Relaxed structures: P42/mnm TiO2(110) on Pnma Ca3AsN(110)

4 cells of TiO2(110) on 1 of Ca3AsN(110), with [1-10] along [001]; the film is strained by +3.3% and −1.8% in the plane and +0.8% along its normal. The learned potential PET-MAD placed the film on the substrate, for up to three pairs of terminations. DFT then relaxed up to 6 Å on each side of the interface, with the rest of the substrate held and the rest of the film rigid, and the same atoms of each slab alone.

The interface (18 As, 54 Ca, 18 N, 96 O and 48 Ti atoms), relaxed in r2SCAN+rVV10:
234
Lattice="6.6993 0 0 0 11.616 0 0 0 57.6" pbc="T T F"
Ca 2.179 4.772 6.62
As 3.215 2.034 6.704
Ca 6.288 2.009 6.66
Ca 1.976 11.051 6.829
N 0.11 0.193 7.845
N 3.345 5.866 7.978
Ca 5.165 6.952 8.594
Ca 4.697 0.66 9.028
As 0.128 4.133 9.116
Ca 3.795 3.954 9.172
Ca 1.471 1.48 9.287
As 3.205 9.725 9.282
Ca 1.928 6.864 9.407
Ca 0.169 9.959 9.362
N 6.632 7.852 10.403
N 3.402 2.002 10.567
Ca 4.771 8.713 11.607
Ca 6.439 5.832 11.724
As 0.012 0.045 11.884
Ca 3.112 0.061 11.888
Ca 5.226 2.654 11.854
Ca 1.874 3.228 11.93
As 3.343 5.928 11.935
Ca 1.475 8.758 12.126
N 0 3.938 13.232
N 3.35 9.746 13.232
Ca 5.224 10.733 14.338
As 3.356 1.948 14.529
Ca 4.825 4.647 14.534
Ca 0.234 2.014 14.623
Ca 3.583 7.788 14.575
Ca 1.475 5.155 14.665
As 0.006 7.854 14.669
Ca 1.874 10.685 14.86
N 0 0.056 15.967
N 3.35 5.864 15.967
Ca 4.825 1.043 17.073
As 6.693 3.874 17.264
Ca 5.224 6.574 17.269
Ca 6.466 9.715 17.31
Ca 3.116 3.94 17.358
Ca 1.874 7.081 17.399
As 3.343 9.781 17.404
Ca 1.475 0.996 17.595
N 3.35 1.983 18.701
N 0 7.791 18.701
Ca 5.224 2.97 19.808
Ca 3.583 0.025 20.045
As 3.356 5.801 19.998
Ca 4.825 8.501 20.003
As 0.006 0.092 20.139
Ca 0.234 5.867 20.092
Ca 1.475 9.008 20.134
Ca 1.874 2.922 20.329
N 0 3.909 21.436
N 3.35 9.717 21.436
Ca 4.825 4.897 22.542
As 6.693 7.727 22.733
Ca 5.224 10.427 22.738
Ca 6.466 1.952 22.779
Ca 3.116 7.794 22.827
As 3.343 2.018 22.873
Ca 1.874 10.934 22.868
Ca 1.475 4.849 23.064
N 0 0.028 24.17
N 3.35 5.836 24.17
Ca 5.224 6.823 25.277
As 3.401 9.619 25.316
Ca 4.725 0.664 25.429
As 6.652 3.937 25.446
Ca 3.55 3.887 25.482
Ca 1.372 1.304 25.63
Ca 0.273 9.747 25.693
Ca 1.948 6.897 25.824
N 3.265 1.93 26.845
N 0.071 7.751 27.024
Ca 4.695 8.688 27.939
Ca 5.239 2.546 28.011
Ca 6.526 5.607 27.985
As 3.546 5.846 28.081
As 6.52 11.448 28.182
Ca 2.923 11.61 28.298
Ca 2.021 3.378 28.376
Ca 1.429 8.624 29.031
N 6.651 3.695 29.321
N 3.317 9.684 29.407
Ca 0.372 1.758 30.621
As 3.37 2.063 30.651
Ca 5.081 4.562 30.727
Ca 4.785 10.512 30.845
O 6.253 8.939 32.114
O 6.247 0.216 32.23
O 6.298 5.94 32.153
O 6.235 3.052 32.293
Ti 3.008 2.958 32.946
O 4.15 4.562 33.036
O 4.117 10.339 33.145
O 1.693 4.496 33.239
O 1.704 7.413 33.233
Ti 6.294 7.423 33.226
O 1.652 1.584 33.327
O 4.218 7.407 33.271
O 1.647 10.306 33.34
Ti 6.458 10.318 33.427
Ti 6.531 4.522 33.461
Ti 2.882 0.187 33.646
O 4.231 1.592 33.575
Ti 6.149 1.612 33.562
Ti 2.971 5.938 33.601
Ti 2.98 8.841 33.622
O 6.327 5.99 34.694
O 6.283 8.868 34.684
O 6.302 0.114 34.771
O 6.331 3.11 34.784
O 2.916 0.114 35.447
O 2.983 5.96 35.403
O 2.972 8.864 35.414
O 2.944 3.068 35.459
Ti 6.138 0.152 36.747
O 0.905 1.6 36.72
O 4.989 1.612 36.709
Ti 2.796 1.677 36.695
Ti 6.308 3.069 36.745
Ti 3.103 4.436 36.699
O 0.92 4.519 36.718
O 5.003 4.52 36.716
Ti 6.449 5.966 36.68
O 0.923 7.428 36.695
O 4.986 7.412 36.713
Ti 6.292 8.86 36.665
O 0.912 10.301 36.726
O 4.986 10.3 36.723
Ti 3.09 7.384 36.822
Ti 2.792 10.339 36.833
O 2.954 0.15 37.989
O 2.954 3.054 37.989
O 2.954 5.958 37.989
O 2.954 8.862 37.989
O 6.306 0.15 38.71
O 6.306 3.054 38.71
O 6.306 5.958 38.71
O 6.306 8.862 38.71
Ti 2.956 0.151 39.984
O 1.654 1.597 39.985
O 4.258 1.607 39.982
Ti 6.307 1.602 39.984
Ti 2.956 3.055 39.984
O 1.654 4.501 39.985
O 4.258 4.511 39.982
Ti 6.307 4.506 39.984
Ti 2.956 5.959 39.984
O 1.654 7.405 39.985
O 4.258 7.415 39.982
Ti 6.307 7.41 39.984
Ti 2.956 8.863 39.984
O 1.654 10.309 39.985
O 4.258 10.319 39.982
Ti 6.307 10.314 39.984
O 6.304 0.15 41.257
O 6.304 3.054 41.257
O 6.304 5.958 41.257
O 6.304 8.862 41.257
O 2.956 0.15 41.979
O 2.956 3.054 41.979
O 2.956 5.958 41.979
O 2.956 8.862 41.979
O 0.909 1.607 43.25
O 0.909 4.511 43.25
O 0.909 7.415 43.25
O 0.909 10.319 43.25
Ti 6.306 0.151 43.252
Ti 2.958 1.602 43.253
O 5.003 1.597 43.253
Ti 6.306 3.055 43.252
Ti 2.958 4.506 43.253
O 5.003 4.501 43.253
Ti 6.306 5.959 43.252
Ti 2.958 7.41 43.253
O 5.003 7.405 43.253
Ti 6.306 8.863 43.252
Ti 2.958 10.314 43.253
O 5.003 10.309 43.253
O 2.954 0.15 44.526
O 2.954 3.054 44.526
O 2.954 5.958 44.526
O 2.954 8.862 44.526
O 6.306 0.15 45.247
O 6.306 3.054 45.247
O 6.306 5.958 45.247
O 6.306 8.862 45.247
Ti 6.505 1.604 46.431
Ti 6.505 4.508 46.431
Ti 6.505 7.412 46.431
Ti 6.505 10.316 46.431
O 1.631 1.6 46.505
O 4.279 1.602 46.528
O 1.631 4.504 46.505
O 4.279 4.506 46.528
O 1.631 7.408 46.505
O 4.279 7.41 46.528
O 1.631 10.312 46.505
O 4.279 10.314 46.528
Ti 3.083 0.154 46.62
Ti 3.083 3.058 46.62
Ti 3.083 5.962 46.62
Ti 3.083 8.866 46.62
O 6.318 0.149 47.777
O 6.318 3.053 47.777
O 6.318 5.957 47.777
O 6.318 8.861 47.777
O 2.939 0.149 48.483
O 2.939 3.053 48.483
O 2.939 5.957 48.483
O 2.939 8.861 48.483
Ti 6.287 0.15 49.592
Ti 6.287 3.054 49.592
Ti 6.287 5.958 49.592
Ti 6.287 8.862 49.592
O 0.845 1.598 49.912
Ti 2.924 1.596 49.943
O 5.044 1.597 49.894
O 0.845 4.502 49.912
Ti 2.924 4.5 49.943
O 5.044 4.5 49.894
O 0.845 7.405 49.912
Ti 2.924 7.404 49.943
O 5.044 7.405 49.894
O 0.845 10.309 49.912
Ti 2.924 10.308 49.943
O 5.044 10.308 49.894
O 2.948 0.146 51.027
O 2.948 3.05 51.027
O 2.948 5.954 51.027
O 2.948 8.858 51.027

The strained slab of P42/mnm TiO2(110) alone (96 O and 48 Ti atoms), relaxed in r2SCAN+rVV10:
144
Lattice="6.6993 0 0 0 11.616 0 0 0 32" pbc="T T F"
O 6.305 0.153 6.594
O 6.303 3.056 6.605
O 6.301 5.961 6.594
O 6.303 8.864 6.605
O 1.703 1.605 7.712
O 4.199 1.604 7.705
Ti 6.279 1.599 7.685
O 1.707 4.511 7.707
O 4.202 4.507 7.711
Ti 6.301 4.513 7.685
O 1.707 7.412 7.706
O 4.203 7.414 7.712
Ti 6.319 7.407 7.685
O 1.704 10.315 7.712
O 4.199 10.318 7.706
Ti 6.297 10.321 7.685
Ti 2.941 0.153 8.016
Ti 2.944 3.057 8.013
Ti 2.96 5.961 8.016
Ti 2.96 8.865 8.012
O 6.29 0.153 9.138
O 6.301 3.058 9.145
O 6.314 5.961 9.138
O 6.303 8.865 9.145
O 2.94 0.153 9.838
O 2.95 3.058 9.836
O 2.963 5.961 9.838
O 2.954 8.866 9.836
Ti 6.108 0.154 11.016
Ti 6.303 3.058 11.001
Ti 6.495 5.962 11.016
Ti 6.301 8.866 11.001
O 0.929 1.603 11.116
O 4.978 1.621 11.108
O 0.924 4.494 11.107
O 4.975 4.513 11.117
O 0.926 7.429 11.107
O 4.975 7.411 11.117
O 0.929 10.321 11.116
O 4.979 10.302 11.108
Ti 2.772 1.609 11.184
Ti 3.133 4.505 11.184
Ti 3.131 7.417 11.184
Ti 2.771 10.313 11.184
O 2.951 0.154 12.376
O 2.951 3.058 12.376
O 2.951 5.962 12.376
O 2.951 8.866 12.376
O 6.303 0.154 13.098
O 6.303 3.058 13.098
O 6.303 5.962 13.098
O 6.303 8.866 13.098
Ti 2.954 0.154 14.371
O 1.651 1.601 14.372
O 4.256 1.611 14.369
Ti 6.305 1.606 14.371
Ti 2.954 3.058 14.371
O 1.651 4.505 14.372
O 4.256 4.515 14.369
Ti 6.305 4.51 14.371
Ti 2.954 5.963 14.371
O 1.651 7.409 14.372
O 4.256 7.419 14.369
Ti 6.305 7.414 14.371
Ti 2.954 8.867 14.371
O 1.651 10.313 14.372
O 4.256 10.323 14.369
Ti 6.305 10.318 14.371
O 6.301 0.154 15.644
O 6.301 3.058 15.644
O 6.301 5.962 15.644
O 6.301 8.866 15.644
O 2.954 0.154 16.366
O 2.954 3.058 16.366
O 2.954 5.962 16.366
O 2.954 8.866 16.366
Ti 6.303 0.154 17.64
O 0.906 1.611 17.637
Ti 2.955 1.606 17.64
O 5.001 1.601 17.64
Ti 6.303 3.058 17.64
O 0.906 4.515 17.637
Ti 2.955 4.51 17.64
O 5.001 4.505 17.64
Ti 6.303 5.963 17.64
O 0.906 7.419 17.637
Ti 2.955 7.414 17.64
O 5.001 7.409 17.64
Ti 6.303 8.867 17.64
O 0.906 10.323 17.637
Ti 2.955 10.318 17.64
O 5.001 10.313 17.64
O 2.951 0.154 18.913
O 2.951 3.058 18.913
O 2.951 5.962 18.913
O 2.951 8.866 18.913
O 6.303 0.154 19.634
O 6.303 3.058 19.634
O 6.303 5.962 19.634
O 6.303 8.866 19.634
Ti 6.503 1.607 20.818
Ti 6.503 4.511 20.818
Ti 6.503 7.415 20.818
Ti 6.503 10.319 20.818
O 1.629 1.604 20.892
O 4.277 1.605 20.915
O 1.629 4.508 20.892
O 4.277 4.509 20.915
O 1.629 7.412 20.892
O 4.277 7.413 20.915
O 1.629 10.316 20.892
O 4.277 10.317 20.915
Ti 3.08 0.158 21.007
Ti 3.08 3.062 21.007
Ti 3.08 5.966 21.007
Ti 3.08 8.87 21.007
O 6.315 0.152 22.164
O 6.315 3.057 22.164
O 6.315 5.961 22.164
O 6.315 8.864 22.164
O 2.936 0.153 22.87
O 2.936 3.057 22.87
O 2.936 5.961 22.87
O 2.936 8.865 22.87
Ti 6.284 0.154 23.979
Ti 6.284 3.058 23.979
Ti 6.284 5.962 23.979
Ti 6.284 8.866 23.979
O 0.842 1.601 24.299
Ti 2.921 1.6 24.33
O 5.042 1.6 24.281
O 0.842 4.505 24.299
Ti 2.921 4.504 24.33
O 5.042 4.504 24.281
O 0.842 7.409 24.299
Ti 2.921 7.408 24.33
O 5.042 7.408 24.281
O 0.842 10.313 24.299
Ti 2.921 10.312 24.33
O 5.042 10.312 24.281
O 2.945 0.149 25.414
O 2.945 3.053 25.414
O 2.945 5.957 25.414
O 2.945 8.861 25.414

The interface (18 As, 54 Ca, 18 N, 96 O and 48 Ti atoms), relaxed in r2SCAN+rVV10:
234
Lattice="6.6993 0 0 0 11.616 0 0 0 57.6" pbc="T T F"
Ca 2.893 4.902 6.504
As 3.323 2.11 6.975
Ca 6.506 2.101 7.056
Ca 4.428 11.029 7.138
N 6.348 0.128 8.073
N 3.537 5.907 8.233
Ca 5.572 6.505 8.903
Ca 1.729 1.141 9.408
Ca 0.223 9.886 9.419
Ca 3.531 3.939 9.497
As 0.072 3.805 9.64
Ca 2.235 7.082 9.643
As 3.271 9.95 9.637
Ca 5.044 0.95 9.788
N 0.052 7.795 10.602
N 3.346 2.026 10.934
Ca 4.846 8.756 11.854
Ca 6.552 5.821 12.024
Ca 3.079 0.074 12.242
Ca 5.183 2.758 12.236
Ca 1.874 3.228 12.242
As 3.343 5.928 12.247
As 0.003 11.6 12.193
Ca 1.475 8.758 12.437
N 0 3.938 13.544
N 3.35 9.746 13.544
Ca 5.224 10.733 14.65
As 3.356 1.948 14.841
Ca 4.825 4.647 14.846
Ca 0.234 2.014 14.935
Ca 3.583 7.788 14.887
Ca 1.475 5.155 14.976
As 0.006 7.854 14.981
Ca 1.874 10.685 15.172
N 0 0.056 16.278
N 3.35 5.864 16.278
Ca 4.825 1.043 17.385
As 6.693 3.874 17.575
Ca 5.224 6.574 17.58
Ca 6.466 9.715 17.622
Ca 3.116 3.94 17.669
Ca 1.874 7.081 17.711
As 3.343 9.781 17.716
Ca 1.475 0.996 17.906
N 3.35 1.983 19.013
N 0 7.791 19.013
Ca 5.224 2.97 20.119
As 3.356 5.801 20.31
Ca 4.825 8.501 20.315
Ca 3.583 0.025 20.356
Ca 0.234 5.867 20.404
Ca 1.475 9.008 20.445
As 0.006 0.092 20.45
Ca 1.874 2.922 20.641
N 0 3.909 21.747
N 3.35 9.717 21.747
Ca 4.825 4.897 22.854
As 6.693 7.727 23.044
Ca 5.224 10.427 23.049
Ca 6.466 1.952 23.091
Ca 3.116 7.794 23.139
As 3.343 2.018 23.185
Ca 1.874 10.934 23.18
Ca 1.475 4.849 23.376
N 0 0.028 24.482
N 3.35 5.836 24.482
Ca 3.616 3.833 25.617
Ca 5.224 6.823 25.588
As 3.358 9.754 25.599
As 6.619 3.908 25.674
Ca 1.603 1.131 25.846
Ca 4.945 0.79 25.917
Ca 0.328 9.79 26.138
Ca 1.819 6.862 26.221
N 3.359 2.046 27.159
N 6.541 7.776 27.213
Ca 1.636 3.362 28.064
Ca 4.562 8.825 28.121
As 0.014 0.343 28.372
Ca 5.023 3.215 28.436
As 3.345 5.998 28.604
Ca 3.1 0.187 28.945
Ca 6.378 6.211 28.963
N 0.221 4.087 29.576
N 3.863 9.855 30.025
Ca 0.035 2.164 30.767
Ca 2.406 8.448 30.795
Ca 1.962 4.769 30.945
Ca 5.743 10.599 30.913
As 3.727 2.304 31.033
O 0.689 6.356 32.227
O 0.646 9.29 32.184
O 0.591 0.591 32.38
O 0.712 3.438 32.465
O 2.762 4.943 33.247
O 2.82 7.842 33.162
Ti 3.972 3.354 33.289
O 5.229 10.7 33.268
O 5.253 4.942 33.396
Ti 0.487 7.803 33.423
O 5.282 7.795 33.398
O 2.722 10.71 33.444
Ti 0.831 10.732 33.505
Ti 0.44 4.926 33.567
Ti 4.064 0.607 33.704
O 5.328 2.005 33.679
Ti 3.927 6.331 33.73
Ti 4.017 9.29 33.746
Ti 0.749 2.006 33.782
O 2.656 1.975 33.806
O 0.648 6.409 34.807
O 0.647 9.236 34.788
O 0.638 0.45 34.904
O 0.601 3.55 34.927
O 3.911 6.38 35.523
O 3.993 9.25 35.536
O 4.031 0.498 35.562
O 3.981 3.488 35.567
O 1.936 2.01 36.819
O 6.025 2.001 36.831
Ti 4.135 2.057 36.791
Ti 3.831 4.841 36.848
O 6.008 4.931 36.842
Ti 0.488 6.36 36.83
O 1.944 7.819 36.842
O 6.012 7.82 36.818
Ti 0.62 9.257 36.781
O 1.953 10.689 36.845
Ti 0.792 0.534 36.876
Ti 0.628 3.462 36.879
O 1.929 4.923 36.854
Ti 3.827 7.798 36.949
O 6.027 10.697 36.856
Ti 4.125 10.753 36.938
O 3.977 0.551 38.111
O 3.977 3.455 38.111
O 3.977 6.359 38.111
O 3.977 9.263 38.111
O 0.63 0.552 38.832
O 0.63 3.456 38.832
O 0.63 6.36 38.832
O 0.63 9.264 38.832
Ti 3.979 0.552 40.106
Ti 0.631 2.003 40.106
O 2.677 1.999 40.107
O 5.281 2.009 40.104
Ti 3.979 3.456 40.106
Ti 0.631 4.907 40.106
O 2.677 4.903 40.107
O 5.281 4.912 40.104
Ti 3.979 6.36 40.106
Ti 0.631 7.811 40.106
O 2.677 7.807 40.107
O 5.281 7.816 40.104
Ti 3.979 9.264 40.106
Ti 0.631 10.715 40.106
O 2.677 10.711 40.107
O 5.281 10.72 40.104
O 0.627 0.551 41.379
O 0.627 3.455 41.379
O 0.627 6.359 41.379
O 0.627 9.263 41.379
O 3.979 0.552 42.1
O 3.979 3.456 42.1
O 3.979 6.36 42.1
O 3.979 9.264 42.1
Ti 0.63 0.552 43.374
O 1.932 2.009 43.372
Ti 3.981 2.003 43.374
O 6.026 1.999 43.375
Ti 0.63 3.456 43.374
O 1.932 4.912 43.372
Ti 3.981 4.907 43.374
O 6.026 4.903 43.375
Ti 0.63 6.36 43.374
O 1.932 7.816 43.372
Ti 3.981 7.811 43.374
O 6.026 7.807 43.375
Ti 0.63 9.264 43.374
O 1.932 10.72 43.372
Ti 3.981 10.715 43.374
O 6.026 10.711 43.375
O 3.977 0.551 44.647
O 3.977 3.455 44.647
O 3.977 6.359 44.647
O 3.977 9.263 44.647
O 0.63 0.552 45.369
O 0.63 3.456 45.369
O 0.63 6.36 45.369
O 0.63 9.264 45.369
Ti 0.829 2.005 46.553
O 2.654 2.001 46.627
O 5.303 2.003 46.649
Ti 0.829 4.909 46.553
O 2.654 4.905 46.627
O 5.303 4.907 46.649
Ti 0.829 7.813 46.553
O 2.654 7.809 46.627
O 5.303 7.811 46.649
Ti 0.829 10.717 46.553
O 2.654 10.713 46.627
O 5.303 10.715 46.649
Ti 4.106 0.556 46.742
Ti 4.106 3.46 46.742
Ti 4.106 6.364 46.742
Ti 4.106 9.268 46.742
O 0.642 0.55 47.898
O 0.642 3.454 47.898
O 0.642 6.358 47.898
O 0.642 9.262 47.898
O 3.962 0.551 48.605
O 3.962 3.455 48.605
O 3.962 6.359 48.605
O 3.962 9.263 48.605
Ti 0.61 0.551 49.713
Ti 0.61 3.455 49.713
Ti 0.61 6.359 49.713
Ti 0.61 9.263 49.713
O 1.868 1.999 50.034
O 6.067 1.998 50.016
O 1.868 4.903 50.034
O 6.067 4.902 50.016
O 1.868 7.807 50.034
O 6.067 7.806 50.016
O 1.868 10.711 50.034
O 6.067 10.71 50.016
Ti 3.947 1.998 50.064
Ti 3.947 4.902 50.064
Ti 3.947 7.806 50.064
Ti 3.947 10.71 50.064
O 3.971 0.547 51.149
O 3.971 3.451 51.149
O 3.971 6.355 51.149
O 3.971 9.259 51.149
